Relaxed structures: Fm-3m Al(110) on P63/mcm Hf5Si3(10-10)

4 cells of Al(110) on 1 of Hf5Si3(10-10), with [1-10] along [0001]; the film is strained by −1.4% and −3.0% in the plane and +2.3% along its normal. The learned potential PET-MAD placed the film on the substrate, for up to three pairs of terminations. DFT then relaxed up to 6 Å on each side of the interface, with the rest of the substrate held and the rest of the film rigid, and the same atoms of each slab alone.

The interface (Al36Hf20Si12), relaxed in r2SCAN+rVV10:
68
Lattice="5.4561 0 0 0 7.8458 0 0 0 38.4" pbc="T T F"
Si 4.098 0.87 6.559
Hf 1.365 1.866 6.639
Hf 4.088 5.982 6.636
Si 1.359 6.978 6.555
Hf 4.093 2.942 8.209
Hf 1.364 4.902 8.209
Hf 0 0.001 8.82
Hf 2.728 0.001 8.817
Si 1.368 2.39 9.206
Si 4.094 5.456 9.205
Si 4.092 1.54 10.678
Si 1.366 6.304 10.676
Hf 0 3.922 11.074
Hf 2.728 3.924 11.072
Hf 1.364 0.991 11.618
Hf 4.092 6.855 11.618
Hf 4.092 1.981 13.333
Si 1.364 3.064 13.333
Si 4.092 4.782 13.333
Hf 1.364 5.865 13.333
Hf 1.363 0.965 15.009
Hf 4.091 6.885 15.006
Hf 2.726 3.924 15.598
Hf 5.455 3.925 15.598
Si 4.092 1.533 16.006
Si 1.363 6.316 16.005
Si 1.361 2.361 17.372
Si 4.089 5.491 17.364
Hf 2.725 0.002 17.938
Hf 5.454 0 17.939
Hf 4.089 2.999 18.411
Hf 1.36 4.857 18.412
Al 1.361 1.824 19.831
Al 4.089 6.002 19.825
Al 4.088 0.997 20.291
Al 1.362 6.869 20.293
Al 2.725 3.901 20.967
Al 5.447 3.898 20.968
Al 2.724 0.042 22.282
Al 5.453 0.042 22.281
Al 4.085 5.529 22.847
Al 1.357 5.517 22.893
Al 1.356 2.384 22.98
Al 4.084 2.377 23.051
Al 2.716 4.059 24.796
Al 5.44 4.06 24.795
Al 2.701 0.143 24.857
Al 5.43 0.144 24.857
Al 1.345 2.099 26.247
Al 4.073 2.099 26.247
Al 1.345 6.022 26.247
Al 4.073 6.022 26.247
Al 2.709 0.137 27.707
Al 5.437 0.137 27.707
Al 2.709 4.06 27.707
Al 5.437 4.06 27.707
Al 1.346 2.1 29.112
Al 4.074 2.1 29.112
Al 1.346 6.023 29.112
Al 4.074 6.023 29.112
Al 2.71 0.138 30.587
Al 5.438 0.138 30.587
Al 2.71 4.061 30.587
Al 5.438 4.061 30.587
Al 1.346 2.101 31.962
Al 4.074 2.101 31.962
Al 1.346 6.024 31.962
Al 4.074 6.024 31.962

The strained slab of Fm-3m Al(110) alone (Al36), relaxed in r2SCAN+rVV10:
36
Lattice="5.4561 0 0 0 7.8458 0 0 0 25.6" pbc="T T F"
Al 1.318 2.087 7.164
Al 4.046 2.087 7.164
Al 1.318 6.01 7.164
Al 4.046 6.01 7.164
Al 2.682 0.126 8.476
Al 5.41 0.126 8.477
Al 2.682 4.048 8.477
Al 5.41 4.048 8.477
Al 1.318 2.087 9.936
Al 4.046 2.087 9.936
Al 1.318 6.01 9.936
Al 4.046 6.01 9.936
Al 2.681 0.126 11.341
Al 5.41 0.126 11.341
Al 2.681 4.048 11.341
Al 5.41 4.048 11.341
Al 1.317 2.087 12.797
Al 4.045 2.087 12.797
Al 1.317 6.01 12.797
Al 4.045 6.01 12.797
Al 2.682 0.125 14.257
Al 5.41 0.125 14.257
Al 2.682 4.048 14.257
Al 5.41 4.048 14.257
Al 1.319 2.088 15.662
Al 4.047 2.088 15.662
Al 1.319 6.011 15.662
Al 4.047 6.011 15.662
Al 2.683 0.126 17.137
Al 5.411 0.126 17.137
Al 2.683 4.049 17.137
Al 5.411 4.049 17.137
Al 1.319 2.088 18.512
Al 4.047 2.088 18.512
Al 1.319 6.011 18.512
Al 4.047 6.011 18.512

The interface (Al36Hf20Si12), relaxed in r2SCAN+rVV10:
68
Lattice="5.4561 0 0 0 7.8458 0 0 0 38.4" pbc="T T F"
Hf 4.095 2.814 6.85
Hf 1.36 5.035 6.849
Hf 0.001 0.001 7.295
Hf 2.728 7.845 7.292
Si 1.369 2.407 7.493
Si 4.093 5.44 7.488
Si 4.09 1.504 9.19
Si 1.364 6.341 9.189
Hf 2.727 3.925 9.479
Hf 5.455 3.923 9.48
Hf 1.363 1.008 10.071
Hf 4.089 6.837 10.07
Hf 4.092 1.981 11.786
Si 1.364 3.064 11.786
Si 4.092 4.782 11.786
Hf 1.364 5.865 11.786
Hf 1.364 0.991 13.501
Hf 4.092 6.855 13.501
Hf 0 3.923 14.058
Hf 2.728 3.923 14.058
Si 4.092 1.548 14.452
Si 1.364 6.298 14.452
Si 1.364 2.373 15.898
Si 4.092 5.473 15.898
Hf 0 0 16.306
Hf 2.728 0 16.306
Hf 4.092 3.023 16.923
Hf 1.364 4.824 16.923
Si 4.093 1.006 18.503
Hf 1.365 1.754 18.526
Hf 4.093 6.092 18.526
Si 1.365 6.84 18.503
Al 0.001 3.924 19.654
Al 2.729 3.923 19.655
Al 0.001 0.001 20.414
Al 2.729 0.001 20.414
Al 1.366 2.159 21.439
Al 4.094 5.688 21.439
Al 4.094 2.137 21.504
Al 1.366 5.71 21.503
Al 0.002 0.001 23.03
Al 2.73 0.001 23.03
Al 0.002 3.924 23.059
Al 2.73 3.924 23.059
Al 1.366 1.941 24.444
Al 4.094 5.907 24.445
Al 4.094 1.943 24.451
Al 1.366 5.905 24.451
Al 0.002 0.001 25.935
Al 2.73 0.001 25.935
Al 0.002 3.924 25.935
Al 2.73 3.924 25.935
Al 1.367 1.962 27.395
Al 4.095 1.962 27.395
Al 1.367 5.885 27.395
Al 4.095 5.885 27.395
Al 0.004 0.002 28.801
Al 2.732 0.002 28.801
Al 0.004 3.925 28.801
Al 2.732 3.925 28.801
Al 1.368 1.963 30.275
Al 4.096 1.963 30.275
Al 1.368 5.886 30.275
Al 4.096 5.886 30.275
Al 0.004 0.002 31.651
Al 2.732 0.002 31.651
Al 0.004 3.925 31.651
Al 2.732 3.925 31.651

The interface (Al36Hf20Si12), relaxed in r2SCAN+rVV10:
68
Lattice="5.4561 0 0 0 7.8458 0 0 0 38.4" pbc="T T F"
Si 1.361 2.375 6.604
Si 4.09 5.475 6.603
Hf 2.727 0.007 6.973
Hf 5.454 0.001 6.974
Hf 4.091 2.916 7.445
Hf 1.362 4.935 7.438
Si 4.092 0.881 9.225
Si 1.364 6.966 9.223
Hf 1.364 1.959 9.271
Hf 4.09 5.891 9.269
Hf 4.093 2.935 10.956
Hf 1.364 4.912 10.957
Hf 0 0 11.503
Hf 2.728 0 11.503
Si 1.364 2.391 11.892
Si 4.092 5.455 11.892
Si 4.092 1.532 13.38
Si 1.364 6.314 13.38
Hf 0.001 3.913 13.793
Hf 2.728 3.914 13.792
Hf 4.091 6.845 14.324
Hf 1.365 0.984 14.357
Hf 4.094 1.982 16.005
Hf 1.364 5.847 15.958
Si 1.367 3.079 16.106
Si 4.092 4.761 16.076
Hf 4.095 6.848 17.743
Hf 1.368 1.151 17.985
Si 1.367 6.387 18.429
Si 4.096 1.552 18.534
Hf 0.001 3.994 18.467
Hf 2.731 3.993 18.471
Al 2.787 6.353 20.43
Al 5.405 6.352 20.431
Al 0.044 1.874 20.545
Al 2.693 1.873 20.547
Al 1.369 4.141 21.384
Al 4.097 4.08 21.391
Al 1.368 0.113 22.081
Al 4.097 0.166 22.104
Al 0.013 2.277 23.286
Al 2.726 2.276 23.287
Al 0 5.852 23.254
Al 2.739 5.852 23.255
Al 1.37 0.142 24.767
Al 4.098 0.142 24.779
Al 1.37 4.074 24.83
Al 4.098 4.069 24.829
Al 0.006 2.107 26.249
Al 2.735 2.107 26.249
Al 0.006 6.03 26.249
Al 2.735 6.03 26.249
Al 1.371 0.145 27.709
Al 4.099 0.145 27.709
Al 1.371 4.068 27.709
Al 4.099 4.068 27.709
Al 0.008 2.108 29.115
Al 2.736 2.108 29.115
Al 0.008 6.031 29.115
Al 2.736 6.031 29.115
Al 1.372 0.146 30.589
Al 4.1 0.146 30.589
Al 1.372 4.069 30.589
Al 4.1 4.069 30.589
Al 0.008 2.108 31.964
Al 2.736 2.108 31.964
Al 0.008 6.031 31.964
Al 2.736 6.031 31.964
